Relaxed structures: Pca21 ZrO2(100) on Cmcm Gd3NbO7(010)

2 cells of ZrO2(100) on 1 of Gd3NbO7(010), with [01-1] along [100]; the film is strained by +4.7% and +3.5% in the plane and −2.5% along its normal. The learned potential PET-MAD placed the film on the substrate, for up to three pairs of terminations. DFT then relaxed up to 6 Å on each side of the interface, with the rest of the substrate held and the rest of the film rigid, and the same atoms of each slab alone.

The interface (24 Gd, 8 Nb, 112 O and 28 Zr atoms), relaxed in r2SCAN+rVV10:
172
Lattice="7.4295 0 0 0 7.5122 0 0 0 53.76" pbc="T T F"
O 7.335 5.635 6.548
Gd 1.547 5.61 7.809
Gd 5.756 5.65 7.877
O 3.644 5.625 8.577
O 1.539 0.115 8.807
O 1.534 3.604 8.827
O 5.791 0.143 8.907
O 5.805 3.636 8.864
O 7.403 5.635 9.456
Nb 7.361 0.064 10.002
Nb 7.415 3.691 9.991
Gd 3.731 3.886 10.124
Gd 3.456 7.41 10.08
O 7.427 1.883 10.766
O 3.72 1.876 11.176
O 1.428 4.003 11.396
O 5.974 3.968 11.418
O 3.734 5.658 11.434
O 1.549 7.329 11.366
O 6.204 7.237 11.513
Gd 1.722 1.889 12.471
Gd 5.713 1.872 12.47
Gd 1.943 5.657 12.825
Gd 5.481 5.612 12.853
O 0 1.878 13.845
O 0 5.634 13.912
O 2.255 0.239 13.974
O 5.174 0.239 13.974
O 2.255 3.517 13.974
O 5.174 3.517 13.974
O 3.715 5.634 14.581
Gd 0 0 15.278
Nb 3.715 0 15.278
Gd 0 3.756 15.278
Nb 3.715 3.756 15.278
O 3.715 1.878 15.976
O 0 1.878 16.644
O 2.255 3.995 16.583
O 5.174 3.995 16.583
O 2.255 7.274 16.583
O 5.174 7.274 16.583
O 0 5.634 16.712
Gd 1.99 1.878 17.723
Gd 5.439 1.878 17.723
Gd 1.725 5.634 18.105
Gd 5.705 5.634 18.105
O 3.715 1.878 19.116
O 1.46 0.239 19.245
O 5.97 0.239 19.245
O 1.46 3.517 19.245
O 5.97 3.517 19.245
O 3.715 5.634 19.184
O 0 5.634 19.852
Nb 0 0 20.55
Gd 3.715 0 20.55
Nb 0 3.756 20.55
Gd 3.715 3.756 20.55
O 0 1.878 21.247
O 3.715 1.878 21.915
O 1.46 3.995 21.854
O 5.97 3.995 21.854
O 1.46 7.274 21.854
O 5.97 7.274 21.854
O 3.715 5.634 21.983
Gd 1.779 1.899 23.008
Gd 5.666 1.87 22.954
Gd 2.011 5.639 23.416
Gd 5.418 5.619 23.395
O 7.411 1.932 24.341
O 5.019 3.493 24.438
O 5.201 0.223 24.468
O 2.235 3.553 24.507
O 2.268 0.254 24.585
O 7.424 5.622 24.595
O 3.728 5.645 25.193
Gd 7.238 0.131 25.616
Gd 0.192 3.656 25.724
Nb 3.813 3.79 25.941
Nb 3.696 7.461 25.974
O 3.775 1.888 26.552
O 5.361 3.908 27.048
O 5.363 7.392 27.016
O 0.054 1.832 27.081
O 2.134 3.866 27.066
O 2.36 7.364 27.296
Gd 1.994 1.923 28.142
Gd 5.55 1.811 28.151
O 3.746 2.485 29.527
O 5.601 0.401 29.945
O 0.337 2.177 29.875
O 3.745 5.464 30.102
O 0.303 5.824 30.07
Zr 7.427 0.187 30.903
Zr 0.328 4.052 30.903
Zr 3.932 3.734 31.008
Zr 4.11 7.131 31.097
O 2.114 0.251 31.416
O 5.871 3.943 31.6
O 2.125 3.526 31.988
O 5.919 7.077 32.27
O 4.102 1.554 32.405
O 0.123 1.567 32.643
O 0.369 5.24 32.619
O 3.886 5.533 32.728
Zr 2.165 1.403 33.265
Zr 5.947 5.194 33.482
Zr 5.768 1.281 33.722
Zr 2.109 5.061 33.72
O 5.331 3.362 34.239
O 1.657 7.137 34.207
O 2.027 3.115 34.642
O 5.738 6.867 34.775
O 3.93 1.269 34.98
O 0.202 5.041 35.036
O 7.144 1.498 35.418
O 3.429 5.254 35.418
Zr 3.991 3.177 35.969
Zr 0.277 6.933 35.969
Zr 0.383 3.292 36.272
Zr 4.098 7.048 36.272
O 2.05 0.11 36.83
O 5.765 3.866 36.83
O 2.289 3.385 37.309
O 6.004 7.141 37.309
O 4.147 1.507 37.505
O 0.433 5.263 37.505
O 0.194 1.989 37.985
O 3.908 5.745 37.985
Zr 2.239 1.412 38.542
Zr 5.954 5.168 38.542
Zr 5.851 1.3 38.847
Zr 2.136 5.056 38.847
O 5.288 3.376 39.399
O 1.573 7.132 39.399
O 2.059 3.127 39.877
O 5.774 6.884 39.877
O 3.916 1.248 40.075
O 0.202 5.005 40.075
O 7.144 1.498 40.555
O 3.429 5.254 40.555
Zr 3.991 3.177 41.107
Zr 0.277 6.933 41.107
Zr 0.383 3.292 41.409
Zr 4.098 7.048 41.409
O 2.05 0.11 41.968
O 5.765 3.866 41.968
O 2.264 3.373 42.35
O 5.979 7.129 42.35
O 4.159 1.489 42.785
O 0.444 5.245 42.785
O 0.28 1.893 43.099
O 3.995 5.649 43.099
Zr 2.158 1.458 43.766
Zr 5.873 5.214 43.766
Zr 5.902 1.299 43.892
Zr 2.188 5.055 43.892
O 5.953 3.308 44.547
O 2.238 7.064 44.547
O 2.643 3.262 44.812
O 6.358 7.018 44.812
O 4.819 1.34 45.733
O 1.094 1.453 45.74
O 1.104 5.096 45.733
O 4.809 5.209 45.74
Zr 5.026 3.291 46.471
Zr 1.311 7.047 46.471
Zr 1.405 3.26 46.604
Zr 5.12 7.016 46.604
O 6.815 3.278 47.301
O 3.1 7.035 47.301
O 3.176 3.273 47.472
O 6.891 7.029 47.472

The strained slab of Pca21 ZrO2(100) alone (56 O and 28 Zr atoms), relaxed in r2SCAN+rVV10:
84
Lattice="7.4295 0 0 0 7.5122 0 0 0 30.72" pbc="T T F"
O 3.924 0.307 6.588
O 0.209 4.062 6.588
O 0.205 0.381 6.752
O 3.92 4.138 6.752
Zr 3.933 2.092 7.426
Zr 0.218 5.848 7.427
Zr 0.195 2.182 7.549
Zr 3.909 5.938 7.549
O 2.118 2.424 8.313
O 5.726 2.416 8.297
O 2.012 6.172 8.297
O 5.833 6.181 8.313
O 3.93 0.905 9.243
O 0.215 4.661 9.243
O 0.183 1.288 9.489
O 3.898 5.044 9.489
Zr 2.157 1.38 10.178
Zr 5.872 5.136 10.178
Zr 5.721 1.405 10.287
Zr 2.006 5.162 10.287
O 5.323 3.302 10.947
O 1.608 7.059 10.947
O 1.996 3.153 11.261
O 5.711 6.909 11.261
O 3.849 1.31 11.701
O 0.134 5.066 11.701
O 7.079 1.524 12.082
O 3.364 5.28 12.082
Zr 3.927 3.203 12.633
Zr 0.212 6.959 12.633
Zr 0.318 3.317 12.935
Zr 4.033 7.074 12.935
O 1.986 0.136 13.494
O 5.7 3.892 13.494
O 2.224 3.41 13.973
O 5.939 7.167 13.973
O 4.083 1.533 14.169
O 0.368 5.289 14.169
O 0.129 2.015 14.649
O 3.844 5.771 14.649
Zr 2.175 1.437 15.206
Zr 5.889 5.194 15.206
Zr 5.786 1.326 15.511
Zr 2.071 5.082 15.511
O 5.223 3.402 16.063
O 1.509 7.158 16.063
O 1.995 3.153 16.541
O 5.709 6.91 16.541
O 3.852 1.274 16.738
O 0.137 5.03 16.738
O 7.079 1.524 17.219
O 3.364 5.28 17.219
Zr 3.927 3.203 17.77
Zr 0.212 6.959 17.77
Zr 0.318 3.317 18.073
Zr 4.033 7.074 18.073
O 1.986 0.136 18.632
O 5.7 3.892 18.632
O 2.2 3.399 19.014
O 5.914 7.155 19.014
O 4.094 1.515 19.449
O 0.38 5.271 19.449
O 0.215 1.919 19.762
O 3.93 5.675 19.762
Zr 2.093 1.484 20.43
Zr 5.808 5.24 20.43
Zr 5.838 1.325 20.555
Zr 2.123 5.081 20.555
O 5.888 3.333 21.21
O 2.174 7.09 21.21
O 2.579 3.288 21.476
O 6.293 7.044 21.476
O 4.755 1.366 22.397
O 1.029 1.479 22.404
O 1.04 5.122 22.397
O 4.744 5.235 22.404
Zr 4.962 3.317 23.135
Zr 1.247 7.073 23.135
Zr 1.34 3.286 23.268
Zr 5.055 7.042 23.268
O 6.751 3.304 23.964
O 3.036 7.06 23.964
O 3.112 3.299 24.136
O 6.826 7.055 24.136
